Relaxed structures from a DFT study of these cases:
- a single Cu adatom on Ru(0001), with a quarter layer of O in hcp hollows (2×2)
- a 2-atom Cu cluster on Ru(0001), with a quarter layer of O in hcp hollows (2×2)
- a 3-atom Cu cluster on Ru(0001), with a quarter layer of O in hcp hollows (2×2)
- a 4-atom Cu cluster on Ru(0001), with a quarter layer of O in hcp hollows (2×2)
- a 5-atom Cu cluster on Ru(0001), with a quarter layer of O in hcp hollows (2×2)
- a 6-atom Cu cluster on Ru(0001), with a quarter layer of O in hcp hollows (2×2)

They can include metastable forms and reference structures, such as a clean host or a free molecule. Learned potentials proposed many of the starting structures, and made any amorphous part.

A clean slab (O4Ru64), relaxed in r2SCAN+rVV10 with the first 32 atoms held:
68
Lattice="10.788 0 0 -5.394 9.3427 0 0 0 26" pbc="T T F"
Ru -0.004 1.56 2
Ru 2.693 1.56 2
Ru 5.39 1.56 2
Ru 8.087 1.56 2
Ru -1.353 3.896 2
Ru 1.344 3.896 2
Ru 4.041 3.896 2
Ru 6.738 3.896 2
Ru -2.701 6.231 2
Ru -0.004 6.231 2
Ru 2.693 6.231 2
Ru 5.39 6.231 2
Ru -4.05 8.567 2
Ru -1.353 8.567 2
Ru 1.344 8.567 2
Ru 4.041 8.567 2
Ru 1.344 0.781 4.126
Ru 4.041 0.781 4.126
Ru 6.738 0.781 4.126
Ru 9.435 0.781 4.126
Ru -0.004 3.117 4.126
Ru 2.693 3.117 4.126
Ru 5.39 3.117 4.126
Ru 8.087 3.117 4.126
Ru -1.353 5.453 4.126
Ru 1.344 5.453 4.126
Ru 4.041 5.453 4.126
Ru 6.738 5.453 4.126
Ru -2.701 7.788 4.126
Ru -0.004 7.788 4.126
Ru 2.693 7.788 4.126
Ru 5.39 7.788 4.126
Ru -0.004 1.56 6.215
Ru 5.39 1.56 6.215
Ru -2.701 6.231 6.215
Ru 2.693 6.231 6.215
Ru 2.693 1.532 6.274
Ru 8.087 1.532 6.274
Ru -1.328 3.91 6.274
Ru 1.319 3.91 6.274
Ru 4.066 3.91 6.274
Ru 6.713 3.91 6.274
Ru -0.004 6.203 6.274
Ru 5.39 6.203 6.274
Ru -4.025 8.581 6.274
Ru -1.377 8.581 6.274
Ru 1.369 8.581 6.274
Ru 4.017 8.581 6.274
Ru 2.693 3.117 8.273
Ru 8.087 3.117 8.273
Ru -0.004 7.788 8.273
Ru 5.39 7.788 8.273
Ru 1.424 0.735 8.37
Ru 3.961 0.735 8.37
Ru 6.818 0.735 8.37
Ru 9.355 0.735 8.37
Ru -0.004 3.21 8.37
Ru 5.39 3.21 8.37
Ru -1.273 5.406 8.37
Ru 1.264 5.406 8.37
Ru 4.121 5.406 8.37
Ru 6.658 5.406 8.37
Ru -2.701 7.881 8.37
Ru 2.693 7.881 8.37
O -0.004 1.56 9.498
O 5.39 1.56 9.498
O -2.701 6.231 9.498
O 2.693 6.231 9.498

A slab (CuO4Ru64), relaxed in r2SCAN+rVV10 with the first 32 atoms held:
69
Lattice="10.788 0 0 -5.394 9.3427 0 0 0 26" pbc="T T F"
Ru -0.004 1.56 2
Ru 2.693 1.56 2
Ru 5.39 1.56 2
Ru 8.087 1.56 2
Ru -1.353 3.896 2
Ru 1.344 3.896 2
Ru 4.041 3.896 2
Ru 6.738 3.896 2
Ru -2.701 6.231 2
Ru -0.004 6.231 2
Ru 2.693 6.231 2
Ru 5.39 6.231 2
Ru -4.05 8.567 2
Ru -1.353 8.567 2
Ru 1.344 8.567 2
Ru 4.041 8.567 2
Ru 1.344 0.781 4.126
Ru 4.041 0.781 4.126
Ru 6.738 0.781 4.126
Ru 9.435 0.781 4.126
Ru -0.004 3.117 4.126
Ru 2.693 3.117 4.126
Ru 5.39 3.117 4.126
Ru 8.087 3.117 4.126
Ru -1.353 5.453 4.126
Ru 1.344 5.453 4.126
Ru 4.041 5.453 4.126
Ru 6.738 5.453 4.126
Ru -2.701 7.788 4.126
Ru -0.004 7.788 4.126
Ru 2.693 7.788 4.126
Ru 5.39 7.788 4.126
Ru -0.007 1.562 6.217
Ru 5.387 1.557 6.217
Ru -2.7 6.235 6.218
Ru 2.686 6.235 6.218
Ru 2.688 1.533 6.271
Ru 8.087 1.533 6.271
Ru -1.329 3.909 6.271
Ru 1.318 3.908 6.271
Ru 4.064 3.911 6.266
Ru 6.714 3.909 6.265
Ru -0.006 6.203 6.271
Ru 5.388 6.204 6.267
Ru -4.028 8.584 6.271
Ru -1.378 8.581 6.27
Ru 1.368 8.582 6.271
Ru 4.018 8.583 6.271
Ru 2.695 3.119 8.276
Ru 8.083 3.119 8.276
Ru -0.005 7.789 8.27
Ru 5.389 7.786 8.276
Ru 1.42 0.738 8.369
Ru 3.956 0.735 8.368
Ru 6.818 0.737 8.368
Ru 9.354 0.736 8.37
Ru -0.006 3.209 8.37
Ru 5.388 3.177 8.375
Ru -1.274 5.406 8.368
Ru 1.26 5.404 8.368
Ru 4.088 5.426 8.375
Ru 6.685 5.424 8.375
Ru -2.704 7.885 8.368
Ru 2.693 7.885 8.368
O 5.387 1.513 9.513
O -0.007 1.562 9.505
O -2.662 6.257 9.513
O 2.648 6.257 9.513
Cu 5.387 4.675 10.381

A slab (CuO4Ru64), relaxed in r2SCAN+rVV10 with the first 32 atoms held:
69
Lattice="10.788 0 0 -5.394 9.3427 0 0 0 26" pbc="T T F"
Ru -0.004 1.56 2
Ru 2.693 1.56 2
Ru 5.39 1.56 2
Ru 8.087 1.56 2
Ru -1.353 3.896 2
Ru 1.344 3.896 2
Ru 4.041 3.896 2
Ru 6.738 3.896 2
Ru -2.701 6.231 2
Ru -0.004 6.231 2
Ru 2.693 6.231 2
Ru 5.39 6.231 2
Ru -4.05 8.567 2
Ru -1.353 8.567 2
Ru 1.344 8.567 2
Ru 4.041 8.567 2
Ru 1.344 0.781 4.126
Ru 4.041 0.781 4.126
Ru 6.738 0.781 4.126
Ru 9.435 0.781 4.126
Ru -0.004 3.117 4.126
Ru 2.693 3.117 4.126
Ru 5.39 3.117 4.126
Ru 8.087 3.117 4.126
Ru -1.353 5.453 4.126
Ru 1.344 5.453 4.126
Ru 4.041 5.453 4.126
Ru 6.738 5.453 4.126
Ru -2.701 7.788 4.126
Ru -0.004 7.788 4.126
Ru 2.693 7.788 4.126
Ru 5.39 7.788 4.126
Ru -0.002 1.56 6.216
Ru 5.388 1.56 6.216
Ru -2.701 6.23 6.216
Ru 2.693 6.236 6.225
Ru 2.693 1.532 6.268
Ru 8.087 1.529 6.279
Ru -1.327 3.913 6.264
Ru 1.323 3.909 6.273
Ru 4.063 3.909 6.273
Ru 6.713 3.913 6.264
Ru -0.004 6.203 6.27
Ru 5.39 6.203 6.27
Ru -4.025 8.577 6.267
Ru -1.377 8.577 6.267
Ru 1.363 8.577 6.265
Ru 4.023 8.577 6.264
Ru 2.693 3.116 8.273
Ru 8.087 3.127 8.277
Ru -0.001 7.79 8.271
Ru 5.386 7.79 8.271
Ru 1.434 0.731 8.361
Ru 3.952 0.731 8.361
Ru 6.786 0.738 8.386
Ru 9.387 0.738 8.387
Ru -0.007 3.212 8.375
Ru 5.393 3.212 8.376
Ru -1.274 5.402 8.371
Ru 1.263 5.411 8.37
Ru 4.123 5.411 8.37
Ru 6.66 5.402 8.371
Ru -2.701 7.878 8.362
Ru 2.693 7.878 8.366
O 0.066 1.559 9.517
O 5.319 1.558 9.517
O -2.701 6.238 9.499
O 2.693 6.23 9.5
Cu 8.087 1.647 10.325

A clean slab (O4Ru64), relaxed in RPBE with the first 32 atoms held:
68
Lattice="10.788 0 0 -5.394 9.3427 0 0 0 26" pbc="T T F"
Ru -0.004 1.56 2
Ru 2.693 1.56 2
Ru 5.39 1.56 2
Ru 8.087 1.56 2
Ru -1.353 3.896 2
Ru 1.344 3.896 2
Ru 4.041 3.896 2
Ru 6.738 3.896 2
Ru -2.701 6.231 2
Ru -0.004 6.231 2
Ru 2.693 6.231 2
Ru 5.39 6.231 2
Ru -4.05 8.567 2
Ru -1.353 8.567 2
Ru 1.344 8.567 2
Ru 4.041 8.567 2
Ru 1.344 0.781 4.126
Ru 4.041 0.781 4.126
Ru 6.738 0.781 4.126
Ru 9.435 0.781 4.126
Ru -0.004 3.117 4.126
Ru 2.693 3.117 4.126
Ru 5.39 3.117 4.126
Ru 8.087 3.117 4.126
Ru -1.353 5.453 4.126
Ru 1.344 5.453 4.126
Ru 4.041 5.453 4.126
Ru 6.738 5.453 4.126
Ru -2.701 7.788 4.126
Ru -0.004 7.788 4.126
Ru 2.693 7.788 4.126
Ru 5.39 7.788 4.126
Ru 2.693 1.536 6.328
Ru 8.087 1.536 6.328
Ru -0.004 1.56 6.258
Ru 5.39 1.56 6.258
Ru -1.332 3.907 6.328
Ru 1.324 3.907 6.328
Ru 4.062 3.907 6.328
Ru 6.718 3.907 6.328
Ru -2.701 6.231 6.258
Ru -0.004 6.207 6.328
Ru 2.693 6.231 6.258
Ru 5.39 6.207 6.328
Ru -4.029 8.579 6.328
Ru -1.373 8.579 6.328
Ru 1.365 8.579 6.328
Ru 4.02 8.579 6.328
Ru 2.693 3.117 8.368
Ru 8.087 3.117 8.368
Ru -0.004 7.788 8.368
Ru 5.39 7.788 8.368
Ru 1.416 0.74 8.471
Ru 3.969 0.74 8.471
Ru 6.81 0.74 8.471
Ru 9.363 0.74 8.471
Ru -0.004 3.2 8.471
Ru 5.39 3.2 8.471
Ru -1.281 5.411 8.471
Ru 1.272 5.411 8.471
Ru 4.113 5.411 8.471
Ru 6.666 5.411 8.471
Ru -2.701 7.871 8.471
Ru 2.693 7.871 8.471
O -0.004 1.56 9.655
O 5.39 1.56 9.655
O -2.701 6.231 9.655
O 2.693 6.231 9.655

A slab (CuO4Ru64), relaxed in RPBE with the first 32 atoms held:
69
Lattice="10.788 0 0 -5.394 9.3427 0 0 0 26" pbc="T T F"
Ru -0.004 1.56 2
Ru 2.693 1.56 2
Ru 5.39 1.56 2
Ru 8.087 1.56 2
Ru -1.353 3.896 2
Ru 1.344 3.896 2
Ru 4.041 3.896 2
Ru 6.738 3.896 2
Ru -2.701 6.231 2
Ru -0.004 6.231 2
Ru 2.693 6.231 2
Ru 5.39 6.231 2
Ru -4.05 8.567 2
Ru -1.353 8.567 2
Ru 1.344 8.567 2
Ru 4.041 8.567 2
Ru 1.344 0.781 4.126
Ru 4.041 0.781 4.126
Ru 6.738 0.781 4.126
Ru 9.435 0.781 4.126
Ru -0.004 3.117 4.126
Ru 2.693 3.117 4.126
Ru 5.39 3.117 4.126
Ru 8.087 3.117 4.126
Ru -1.353 5.453 4.126
Ru 1.344 5.453 4.126
Ru 4.041 5.453 4.126
Ru 6.738 5.453 4.126
Ru -2.701 7.788 4.126
Ru -0.004 7.788 4.126
Ru 2.693 7.788 4.126
Ru 5.39 7.788 4.126
Ru 2.692 1.536 6.323
Ru 8.089 1.536 6.323
Ru -0.004 1.559 6.258
Ru 5.39 1.558 6.26
Ru -1.331 3.905 6.323
Ru 1.324 3.905 6.323
Ru 4.062 3.906 6.321
Ru 6.719 3.906 6.321
Ru -2.7 6.231 6.26
Ru -0.003 6.207 6.322
Ru 2.693 6.231 6.26
Ru 5.391 6.208 6.321
Ru -4.03 8.579 6.323
Ru -1.373 8.578 6.322
Ru 1.366 8.578 6.322
Ru 4.023 8.58 6.323
Ru 2.694 3.117 8.368
Ru 8.087 3.117 8.368
Ru -0.004 7.788 8.36
Ru 5.39 7.787 8.368
Ru 1.415 0.74 8.467
Ru 3.968 0.739 8.465
Ru 6.813 0.738 8.465
Ru 9.365 0.74 8.467
Ru -0.004 3.198 8.467
Ru 5.39 3.164 8.481
Ru -1.278 5.409 8.465
Ru 1.271 5.409 8.465
Ru 4.083 5.428 8.48
Ru 6.698 5.429 8.481
Ru -2.701 7.873 8.465
Ru 2.694 7.873 8.465
O 5.391 1.503 9.668
O -0.003 1.559 9.659
O -2.652 6.259 9.668
O 2.645 6.259 9.668
Cu 5.391 4.673 10.552

A clean slab (O4Ru64), relaxed in PBEsol with the first 32 atoms held:
68
Lattice="10.788 0 0 -5.394 9.3427 0 0 0 26" pbc="T T F"
Ru -0.004 1.56 2
Ru 2.693 1.56 2
Ru 5.39 1.56 2
Ru 8.087 1.56 2
Ru -1.353 3.896 2
Ru 1.344 3.896 2
Ru 4.041 3.896 2
Ru 6.738 3.896 2
Ru -2.701 6.231 2
Ru -0.004 6.231 2
Ru 2.693 6.231 2
Ru 5.39 6.231 2
Ru -4.05 8.567 2
Ru -1.353 8.567 2
Ru 1.344 8.567 2
Ru 4.041 8.567 2
Ru 1.344 0.781 4.126
Ru 4.041 0.781 4.126
Ru 6.738 0.781 4.126
Ru 9.435 0.781 4.126
Ru -0.004 3.117 4.126
Ru 2.693 3.117 4.126
Ru 5.39 3.117 4.126
Ru 8.087 3.117 4.126
Ru -1.353 5.453 4.126
Ru 1.344 5.453 4.126
Ru 4.041 5.453 4.126
Ru 6.738 5.453 4.126
Ru -2.701 7.788 4.126
Ru -0.004 7.788 4.126
Ru 2.693 7.788 4.126
Ru 5.39 7.788 4.126
Ru -0.004 1.56 6.212
Ru 5.39 1.56 6.212
Ru -2.701 6.231 6.212
Ru 2.693 6.231 6.212
Ru 2.693 1.534 6.265
Ru 8.087 1.534 6.265
Ru -1.33 3.909 6.265
Ru 1.321 3.909 6.265
Ru 4.064 3.909 6.265
Ru 6.715 3.909 6.265
Ru -0.004 6.205 6.265
Ru 5.39 6.205 6.265
Ru -4.027 8.58 6.265
Ru -1.376 8.58 6.265
Ru 1.367 8.58 6.265
Ru 4.018 8.58 6.265
Ru 2.693 3.117 8.263
Ru 8.087 3.117 8.263
Ru -0.004 7.788 8.263
Ru 5.39 7.788 8.263
Ru 1.42 0.738 8.355
Ru 3.965 0.738 8.355
Ru 6.814 0.738 8.355
Ru 9.359 0.738 8.355
Ru -0.004 3.204 8.355
Ru 5.39 3.204 8.355
Ru -1.277 5.409 8.355
Ru 1.268 5.409 8.355
Ru 4.117 5.409 8.355
Ru 6.662 5.409 8.355
Ru -2.701 7.876 8.355
Ru 2.693 7.876 8.355
O -0.004 1.56 9.48
O 5.39 1.56 9.48
O -2.701 6.231 9.48
O 2.693 6.231 9.48

A slab (CuO4Ru64), relaxed in PBEsol with the first 32 atoms held:
69
Lattice="10.788 0 0 -5.394 9.3427 0 0 0 26" pbc="T T F"
Ru -0.004 1.56 2
Ru 2.693 1.56 2
Ru 5.39 1.56 2
Ru 8.087 1.56 2
Ru -1.353 3.896 2
Ru 1.344 3.896 2
Ru 4.041 3.896 2
Ru 6.738 3.896 2
Ru -2.701 6.231 2
Ru -0.004 6.231 2
Ru 2.693 6.231 2
Ru 5.39 6.231 2
Ru -4.05 8.567 2
Ru -1.353 8.567 2
Ru 1.344 8.567 2
Ru 4.041 8.567 2
Ru 1.344 0.781 4.126
Ru 4.041 0.781 4.126
Ru 6.738 0.781 4.126
Ru 9.435 0.781 4.126
Ru -0.004 3.117 4.126
Ru 2.693 3.117 4.126
Ru 5.39 3.117 4.126
Ru 8.087 3.117 4.126
Ru -1.353 5.453 4.126
Ru 1.344 5.453 4.126
Ru 4.041 5.453 4.126
Ru 6.738 5.453 4.126
Ru -2.701 7.788 4.126
Ru -0.004 7.788 4.126
Ru 2.693 7.788 4.126
Ru 5.39 7.788 4.126
Ru -0.004 1.559 6.213
Ru 5.39 1.555 6.213
Ru -2.697 6.233 6.214
Ru 2.69 6.233 6.213
Ru 2.691 1.534 6.262
Ru 8.09 1.534 6.262
Ru -1.329 3.906 6.262
Ru 1.322 3.906 6.262
Ru 4.063 3.907 6.258
Ru 6.718 3.907 6.258
Ru -0.003 6.205 6.261
Ru 5.391 6.207 6.258
Ru -4.028 8.581 6.262
Ru -1.375 8.579 6.261
Ru 1.368 8.579 6.261
Ru 4.021 8.581 6.262
Ru 2.696 3.118 8.266
Ru 8.085 3.118 8.266
Ru -0.004 7.788 8.259
Ru 5.39 7.785 8.266
Ru 1.419 0.738 8.354
Ru 3.963 0.737 8.352
Ru 6.818 0.737 8.352
Ru 9.362 0.738 8.354
Ru -0.004 3.202 8.354
Ru 5.39 3.169 8.362
Ru -1.274 5.406 8.352
Ru 1.268 5.406 8.353
Ru 4.088 5.426 8.361
Ru 6.694 5.426 8.362
Ru -2.702 7.878 8.353
Ru 2.694 7.878 8.353
O 5.391 1.508 9.495
O -0.003 1.559 9.487
O -2.656 6.256 9.495
O 2.65 6.256 9.495
Cu 5.391 4.673 10.353

A slab (Cu2O4Ru64), relaxed in r2SCAN+rVV10 with the first 32 atoms held:
70
Lattice="10.788 0 0 -5.394 9.3427 0 0 0 26" pbc="T T F"
Ru -0.004 1.56 2
Ru 2.693 1.56 2
Ru 5.39 1.56 2
Ru 8.087 1.56 2
Ru -1.353 3.896 2
Ru 1.344 3.896 2
Ru 4.041 3.896 2
Ru 6.738 3.896 2
Ru -2.701 6.231 2
Ru -0.004 6.231 2
Ru 2.693 6.231 2
Ru 5.39 6.231 2
Ru -4.05 8.567 2
Ru -1.353 8.567 2
Ru 1.344 8.567 2
Ru 4.041 8.567 2
Ru 1.344 0.781 4.126
Ru 4.041 0.781 4.126
Ru 6.738 0.781 4.126
Ru 9.435 0.781 4.126
Ru -0.004 3.117 4.126
Ru 2.693 3.117 4.126
Ru 5.39 3.117 4.126
Ru 8.087 3.117 4.126
Ru -1.353 5.453 4.126
Ru 1.344 5.453 4.126
Ru 4.041 5.453 4.126
Ru 6.738 5.453 4.126
Ru -2.701 7.788 4.126
Ru -0.004 7.788 4.126
Ru 2.693 7.788 4.126
Ru 5.39 7.788 4.126
Ru -0.004 1.557 6.219
Ru 5.394 1.557 6.22
Ru -2.7 6.23 6.23
Ru 2.695 6.232 6.22
Ru 2.696 1.518 6.253
Ru 8.085 1.535 6.267
Ru -1.332 3.904 6.274
Ru 1.299 3.922 6.255
Ru 4.079 3.914 6.253
Ru 6.721 3.91 6.266
Ru -0.002 6.209 6.275
Ru 5.391 6.207 6.276
Ru -4.028 8.578 6.276
Ru -1.374 8.575 6.266
Ru 1.364 8.581 6.268
Ru 4.019 8.58 6.269
Ru 2.701 3.112 8.234
Ru 8.086 3.116 8.272
Ru -0.004 7.79 8.272
Ru 5.389 7.788 8.275
Ru 1.428 0.732 8.377
Ru 3.97 0.726 8.371
Ru 6.816 0.736 8.372
Ru 9.346 0.732 8.361
Ru -0.015 3.193 8.388
Ru 5.402 3.206 8.371
Ru -1.277 5.409 8.371
Ru 1.273 5.424 8.388
Ru 4.126 5.405 8.377
Ru 6.661 5.406 8.368
Ru -2.699 7.878 8.368
Ru 2.691 7.89 8.361
O -0.04 1.512 9.506
O -2.704 6.232 9.5
O 2.716 6.286 9.506
O 5.401 1.554 9.602
Cu 1.648 3.72 10.346
Cu 3.742 2.511 10.374

A slab (Cu2O4Ru64), relaxed in r2SCAN+rVV10 with the first 32 atoms held:
70
Lattice="10.788 0 0 -5.394 9.3427 0 0 0 26" pbc="T T F"
Ru -0.004 1.56 2
Ru 2.693 1.56 2
Ru 5.39 1.56 2
Ru 8.087 1.56 2
Ru -1.353 3.896 2
Ru 1.344 3.896 2
Ru 4.041 3.896 2
Ru 6.738 3.896 2
Ru -2.701 6.231 2
Ru -0.004 6.231 2
Ru 2.693 6.231 2
Ru 5.39 6.231 2
Ru -4.05 8.567 2
Ru -1.353 8.567 2
Ru 1.344 8.567 2
Ru 4.041 8.567 2
Ru 1.344 0.781 4.126
Ru 4.041 0.781 4.126
Ru 6.738 0.781 4.126
Ru 9.435 0.781 4.126
Ru -0.004 3.117 4.126
Ru 2.693 3.117 4.126
Ru 5.39 3.117 4.126
Ru 8.087 3.117 4.126
Ru -1.353 5.453 4.126
Ru 1.344 5.453 4.126
Ru 4.041 5.453 4.126
Ru 6.738 5.453 4.126
Ru -2.701 7.788 4.126
Ru -0.004 7.788 4.126
Ru 2.693 7.788 4.126
Ru 5.39 7.788 4.126
Ru -0.001 1.56 6.213
Ru 5.388 1.558 6.217
Ru -2.699 6.233 6.213
Ru 2.695 6.232 6.23
Ru 2.69 1.535 6.265
Ru 8.091 1.52 6.266
Ru -1.322 3.913 6.259
Ru 1.321 3.909 6.274
Ru 4.059 3.907 6.275
Ru 6.706 3.919 6.266
Ru -0.003 6.204 6.275
Ru 5.388 6.206 6.267
Ru -4.028 8.579 6.263
Ru -1.376 8.576 6.264
Ru 1.363 8.576 6.275
Ru 4.018 8.578 6.266
Ru 2.693 3.116 8.273
Ru 8.096 3.121 8.275
Ru -0.005 7.789 8.273
Ru 5.386 7.786 8.267
Ru 1.427 0.733 8.358
Ru 3.945 0.725 8.351
Ru 6.802 0.73 8.391
Ru 9.389 0.727 8.377
Ru -0.008 3.211 8.375
Ru 5.377 3.199 8.392
Ru -1.274 5.403 8.374
Ru 1.262 5.405 8.372
Ru 4.118 5.411 8.372
Ru 6.668 5.438 8.378
Ru -2.702 7.886 8.358
Ru 2.695 7.877 8.372
O 5.307 1.513 9.507
O 0.045 1.555 9.52
O 2.688 6.23 9.502
O -2.682 6.28 9.519
Cu 8.139 1.754 10.356
Cu 6.932 3.841 10.356

A slab (Cu2O4Ru64), relaxed in RPBE with the first 32 atoms held:
70
Lattice="10.788 0 0 -5.394 9.3427 0 0 0 26" pbc="T T F"
Ru -0.004 1.56 2
Ru 2.693 1.56 2
Ru 5.39 1.56 2
Ru 8.087 1.56 2
Ru -1.353 3.896 2
Ru 1.344 3.896 2
Ru 4.041 3.896 2
Ru 6.738 3.896 2
Ru -2.701 6.231 2
Ru -0.004 6.231 2
Ru 2.693 6.231 2
Ru 5.39 6.231 2
Ru -4.05 8.567 2
Ru -1.353 8.567 2
Ru 1.344 8.567 2
Ru 4.041 8.567 2
Ru 1.344 0.781 4.126
Ru 4.041 0.781 4.126
Ru 6.738 0.781 4.126
Ru 9.435 0.781 4.126
Ru -0.004 3.117 4.126
Ru 2.693 3.117 4.126
Ru 5.39 3.117 4.126
Ru 8.087 3.117 4.126
Ru -1.353 5.453 4.126
Ru 1.344 5.453 4.126
Ru 4.041 5.453 4.126
Ru 6.738 5.453 4.126
Ru -2.701 7.788 4.126
Ru -0.004 7.788 4.126
Ru 2.693 7.788 4.126
Ru 5.39 7.788 4.126
Ru 2.695 1.528 6.31
Ru 8.086 1.539 6.314
Ru -0.004 1.558 6.258
Ru 5.392 1.558 6.26
Ru -1.334 3.903 6.327
Ru 1.309 3.916 6.313
Ru 4.07 3.91 6.31
Ru 6.722 3.907 6.32
Ru -2.7 6.23 6.269
Ru -0.001 6.211 6.328
Ru 2.694 6.232 6.259
Ru 5.391 6.208 6.329
Ru -4.029 8.577 6.329
Ru -1.371 8.575 6.32
Ru 1.362 8.578 6.315
Ru 4.024 8.576 6.319
Ru 2.698 3.114 8.353
Ru 8.085 3.115 8.362
Ru -0.004 7.79 8.362
Ru 5.391 7.788 8.365
Ru 1.417 0.734 8.475
Ru 3.98 0.733 8.474
Ru 6.81 0.74 8.462
Ru 9.355 0.735 8.453
Ru -0.018 3.184 8.491
Ru 5.401 3.194 8.474
Ru -1.286 5.414 8.469
Ru 1.279 5.431 8.491
Ru 4.118 5.414 8.475
Ru 6.669 5.41 8.467
Ru -2.699 7.869 8.467
Ru 2.693 7.881 8.453
O -0.051 1.503 9.66
O -2.706 6.234 9.655
O 2.719 6.3 9.66
O 5.423 1.541 9.758
Cu 1.623 3.734 10.54
Cu 3.741 2.511 10.57

A slab (Cu2O4Ru64), relaxed in PBEsol with the first 32 atoms held:
70
Lattice="10.788 0 0 -5.394 9.3427 0 0 0 26" pbc="T T F"
Ru -0.004 1.56 2
Ru 2.693 1.56 2
Ru 5.39 1.56 2
Ru 8.087 1.56 2
Ru -1.353 3.896 2
Ru 1.344 3.896 2
Ru 4.041 3.896 2
Ru 6.738 3.896 2
Ru -2.701 6.231 2
Ru -0.004 6.231 2
Ru 2.693 6.231 2
Ru 5.39 6.231 2
Ru -4.05 8.567 2
Ru -1.353 8.567 2
Ru 1.344 8.567 2
Ru 4.041 8.567 2
Ru 1.344 0.781 4.126
Ru 4.041 0.781 4.126
Ru 6.738 0.781 4.126
Ru 9.435 0.781 4.126
Ru -0.004 3.117 4.126
Ru 2.693 3.117 4.126
Ru 5.39 3.117 4.126
Ru 8.087 3.117 4.126
Ru -1.353 5.453 4.126
Ru 1.344 5.453 4.126
Ru 4.041 5.453 4.126
Ru 6.738 5.453 4.126
Ru -2.701 7.788 4.126
Ru -0.004 7.788 4.126
Ru 2.693 7.788 4.126
Ru 5.39 7.788 4.126
Ru 2.696 1.519 6.244
Ru -0.004 1.558 6.215
Ru 5.393 1.558 6.215
Ru 1.301 3.921 6.247
Ru 4.078 3.913 6.244
Ru -2.7 6.23 6.225
Ru 2.695 6.232 6.215
Ru 8.084 1.537 6.257
Ru -1.334 3.904 6.265
Ru 6.723 3.909 6.258
Ru -0.002 6.211 6.266
Ru 5.391 6.208 6.267
Ru -4.029 8.577 6.267
Ru -1.372 8.574 6.258
Ru 1.363 8.58 6.258
Ru 4.021 8.578 6.26
Ru 2.701 3.112 8.223
Ru 9.35 0.734 8.345
Ru 8.086 3.115 8.262
Ru -0.003 7.79 8.262
Ru 5.39 7.788 8.264
Ru 2.691 7.886 8.345
Ru 1.423 0.734 8.362
Ru 3.975 0.728 8.359
Ru 6.812 0.739 8.355
Ru -0.016 3.189 8.375
Ru 5.402 3.201 8.359
Ru -1.282 5.412 8.356
Ru 1.276 5.427 8.375
Ru 4.121 5.408 8.363
Ru 6.665 5.409 8.354
Ru -2.7 7.874 8.354
O -0.041 1.511 9.488
O -2.705 6.233 9.483
O 2.716 6.288 9.488
O 5.404 1.552 9.583
Cu 1.647 3.721 10.324
Cu 3.742 2.511 10.351

A slab (Cu3O4Ru64), relaxed in r2SCAN+rVV10 with the first 32 atoms held:
71
Lattice="10.788 0 0 -5.394 9.3427 0 0 0 26" pbc="T T F"
Ru -0.004 1.56 2
Ru 2.693 1.56 2
Ru 5.39 1.56 2
Ru 8.087 1.56 2
Ru -1.353 3.896 2
Ru 1.344 3.896 2
Ru 4.041 3.896 2
Ru 6.738 3.896 2
Ru -2.701 6.231 2
Ru -0.004 6.231 2
Ru 2.693 6.231 2
Ru 5.39 6.231 2
Ru -4.05 8.567 2
Ru -1.353 8.567 2
Ru 1.344 8.567 2
Ru 4.041 8.567 2
Ru 1.344 0.781 4.126
Ru 4.041 0.781 4.126
Ru 6.738 0.781 4.126
Ru 9.435 0.781 4.126
Ru -0.004 3.117 4.126
Ru 2.693 3.117 4.126
Ru 5.39 3.117 4.126
Ru 8.087 3.117 4.126
Ru -1.353 5.453 4.126
Ru 1.344 5.453 4.126
Ru 4.041 5.453 4.126
Ru 6.738 5.453 4.126
Ru -2.701 7.788 4.126
Ru -0.004 7.788 4.126
Ru 2.693 7.788 4.126
Ru 5.39 7.788 4.126
Ru -0.007 1.565 6.222
Ru 5.387 1.561 6.224
Ru -2.7 6.231 6.223
Ru 2.687 6.231 6.223
Ru 2.694 1.537 6.265
Ru 8.082 1.537 6.265
Ru -1.33 3.911 6.267
Ru 1.32 3.91 6.267
Ru 4.062 3.906 6.265
Ru 6.716 3.905 6.265
Ru -0.006 6.204 6.267
Ru 5.388 6.192 6.252
Ru -4.017 8.588 6.252
Ru -1.372 8.582 6.265
Ru 1.361 8.583 6.265
Ru 4.007 8.587 6.251
Ru 2.688 3.12 8.268
Ru 8.091 3.12 8.268
Ru -0.005 7.783 8.269
Ru 5.389 7.789 8.266
Ru 3.96 0.736 8.367
Ru 6.814 0.737 8.366
Ru 1.431 0.752 8.368
Ru 9.343 0.75 8.369
Ru -0.005 3.215 8.376
Ru 5.388 3.211 8.367
Ru -1.271 5.405 8.376
Ru 1.259 5.404 8.376
Ru 4.11 5.392 8.369
Ru 6.665 5.391 8.369
Ru -2.684 7.883 8.369
Ru 2.673 7.884 8.369
O 5.387 1.562 9.488
O -0.007 1.581 9.607
O -2.685 6.222 9.608
O 2.672 6.223 9.608
Cu 4.206 7.107 10.448
Cu 6.57 7.107 10.448
Cu 5.389 9.154 10.448
